Relaxed surfaces of PtCo4Ga5 (P4/m)

Miller indices refer to the conventional cell with roughly a = 6.5 Å, c = 3.0 Å. A slab's termination, or an adsorbate's site, needn't be the most stable one. Unless it was free, the lattice is the bulk crystal's, which may come from another functional.

A (201) slab (24 Co, 30 Ga and 6 Pt atoms, net moment 1.6 μB), relaxed in r2SCAN with the first 22 atoms held:
60
Lattice="6.5891 0 0 0 8.7072 0 0 0 26.8353" pbc="T T F"
Pt 0 7.442 11.11
Ga 0.686 4.91 11.417
Co 1.343 2.536 11.587
Ga 2.117 0.184 11.739
Co 2.565 6.425 11.989
Ga 3.295 4.019 12.187
Co 4.024 1.612 12.386
Ga 4.472 7.853 12.636
Co 5.246 5.501 12.787
Ga 5.903 3.127 12.957
Pt 0 0.595 13.264
Ga 0.686 6.77 13.571
Co 1.343 4.397 13.741
Ga 2.117 2.045 13.893
Co 2.565 8.286 14.142
Ga 3.295 5.879 14.341
Co 4.024 3.472 14.54
Ga 4.472 1.006 14.789
Co 5.246 7.362 14.941
Ga 5.903 4.988 15.111
Pt 0 2.456 15.418
Ga 0.686 8.631 15.725
Ga 0.723 1.299 7.169
Ga 2.031 4.955 7.387
Co 1.523 7.397 7.449
Ga 3.346 0.296 7.819
Co 2.649 2.632 7.837
Ga 4.592 4.046 8.124
Co 3.891 6.547 8.094
Co 5.209 1.723 8.531
Ga 5.902 8.085 8.456
Pt 6.478 5.617 8.788
Ga 0.628 3.111 9.128
Co 1.314 0.683 9.492
Ga 2.082 6.988 9.689
Co 2.556 4.542 9.86
Ga 3.293 2.133 10.077
Co 4.054 8.422 10.26
Ga 4.494 5.96 10.459
Co 5.271 3.639 10.622
Ga 5.91 1.259 10.784
Co 1.342 6.25 15.868
Ga 2.095 3.923 16.072
Co 2.542 1.452 16.284
Ga 3.278 7.754 16.48
Co 3.988 5.345 16.651
Ga 4.523 2.924 16.834
Co 5.274 0.518 17.063
Ga 5.9 6.809 17.199
Pt 0.105 4.248 17.699
Co 1.37 8.121 18.024
Ga 0.732 1.812 18.099
Co 2.78 3.282 18.391
Ga 2.086 5.755 18.428
Ga 3.238 0.856 18.748
Co 3.981 7.223 18.715
Co 5.079 2.427 19.079
Ga 4.547 4.846 19.249
Ga 5.792 0.077 19.522
Pt 6.472 6.447 19.542
